Relaxed surfaces of SbBi3Sc4 (Pm-3m)

Miller indices refer to the conventional cell with roughly a = 6.0 Å. A slab's termination, or an adsorbate's site, needn't be the most stable one. Unless it was free, the lattice is the bulk crystal's, which may come from another functional.

A (100) slab (9 Bi, 3 Sb and 12 Sc atoms), relaxed in r2SCAN+rVV10 with the first 8 atoms held:
24
Lattice="5.9532 0 0 0 5.9532 0 0 0 29.783" pbc="T T F"
Sb 0 0 13.403
Sc 2.977 0 13.403
Sc 0 2.977 13.403
Bi 2.977 2.977 13.403
Sc 0 0 16.38
Bi 2.977 0 16.38
Bi 0 2.977 16.38
Sc 2.977 2.977 16.38
Bi 2.977 2.977 7.259
Sb 0 0 7.397
Sc 2.977 0 7.57
Sc 0 2.977 7.57
Sc 0 0 10.408
Sc 2.977 2.977 10.375
Bi 2.977 0 10.456
Bi 0 2.977 10.456
Sb 0 0 19.304
Bi 2.977 2.977 19.325
Sc 2.977 0 19.403
Sc 0 2.977 19.403
Sc 0 0 22.143
Sc 2.977 2.977 22.209
Bi 2.977 0 22.496
Bi 0 2.977 22.496

A (310) slab (18 Bi, 6 Sb and 24 Sc atoms), relaxed in r2SCAN+rVV10 with the first 20 atoms held:
48
Lattice="5.9532 0 0 0 18.8256 0 0 0 28.0779" pbc="T T F"
Sc 0 4.706 12.156
Bi 2.977 4.706 12.156
Sc 0 14.119 12.156
Bi 2.977 14.119 12.156
Sb 0 1.883 13.098
Sc 2.977 1.883 13.098
Bi 0 11.295 13.098
Sc 2.977 11.295 13.098
Sc 0 8.472 14.039
Bi 2.977 8.472 14.039
Sc 0 17.884 14.039
Bi 2.977 17.884 14.039
Bi 0 5.648 14.98
Sc 2.977 5.648 14.98
Sb 0 15.06 14.98
Sc 2.977 15.06 14.98
Sc 0 2.824 15.922
Bi 2.977 2.824 15.922
Sc 0 12.237 15.922
Bi 2.977 12.237 15.922
Sb 0 18.667 7.479
Sc 2.977 18.517 7.768
Bi 2.977 15.732 8.262
Sc 0 15.921 8.544
Sb 0 13.078 9.321
Sc 2.977 13.075 9.482
Bi 2.977 10.218 10.119
Sc 0 0.729 10.246
Bi 2.977 1.065 10.253
Sc 0 10.332 10.385
Sb 0 7.472 11.171
Sc 2.977 16.941 11.183
Sc 2.977 7.529 11.331
Bi 0 16.89 11.284
Sb 0 9.481 16.775
Sc 2.977 18.823 16.751
Sc 2.977 9.417 16.895
Bi 0 0.079 17.012
Sc 0 15.986 17.647
Bi 2.977 6.476 17.818
Sc 0 6.863 17.827
Bi 2.977 16.117 17.934
Sc 2.977 13.264 18.603
Bi 0 13.277 18.863
Sc 0 10.368 19.497
Bi 2.977 10.591 19.801
Sc 2.977 7.811 20.322
Bi 0 7.606 20.712
